Relaxed surfaces of CaS2H2 (Pnnm)

Miller indices refer to the conventional cell with roughly a = 7.0 Å, b = 6.5 Å, c = 4.2 Å. A slab's termination, or an adsorbate's site, needn't be the most stable one. Unless it was free, the lattice is the bulk crystal's, which may come from another functional.

A (110) slab (6 Ca, 12 H and 12 S atoms), relaxed in r2SCAN:
30
Lattice="4.2356 0 0 0 9.6062 0 0 0 28.5096" pbc="T T F"
H 0 0.827 6.917
S 0 9.252 7.553
H 2.118 6.822 7.951
S 2.118 6.619 9.283
Ca 2.118 9.552 9.336
S 2.118 2.851 9.399
Ca 0 4.757 9.55
H 2.118 2.93 10.744
H 0 8.184 11.307
S 0 9.526 11.397
S 0 4.902 12.323
H 0 6.248 12.338
H 2.118 1.863 12.796
S 2.118 1.959 14.138
Ca 0 0 14.255
Ca 2.118 4.803 14.255
S 2.118 7.648 14.371
H 2.118 7.743 15.714
H 0 3.358 16.171
S 0 4.704 16.186
S 0 0.081 17.113
H 0 1.422 17.203
H 2.118 6.677 17.766
Ca 0 4.849 18.959
S 2.118 6.755 19.111
Ca 2.118 0.055 19.174
S 2.118 2.987 19.227
H 2.118 2.784 20.558
S 0 0.354 20.957
H 0 8.779 21.592

A (010) slab (4 Ca, 8 H and 8 S atoms), relaxed in r2SCAN:
20
Lattice="4.2356 0 0 0 6.7556 0 0 0 27.8701" pbc="T T F"
S 0 4.858 7.655
Ca 2.118 3.528 8.873
H 0 5.423 8.879
H 0 0.879 8.99
S 0 1.827 9.948
S 2.118 5.295 11.072
H 2.118 4.455 12.121
Ca 0 0.094 12.227
H 2.118 2.445 12.411
S 2.118 1.596 13.453
S 0 4.974 14.417
H 0 5.823 15.459
Ca 2.118 3.472 15.643
H 0 1.077 15.749
S 0 1.917 16.798
S 2.118 5.205 17.922
H 2.118 4.257 18.88
Ca 0 0.151 18.998
H 2.118 2.045 18.991
S 2.118 1.481 20.215
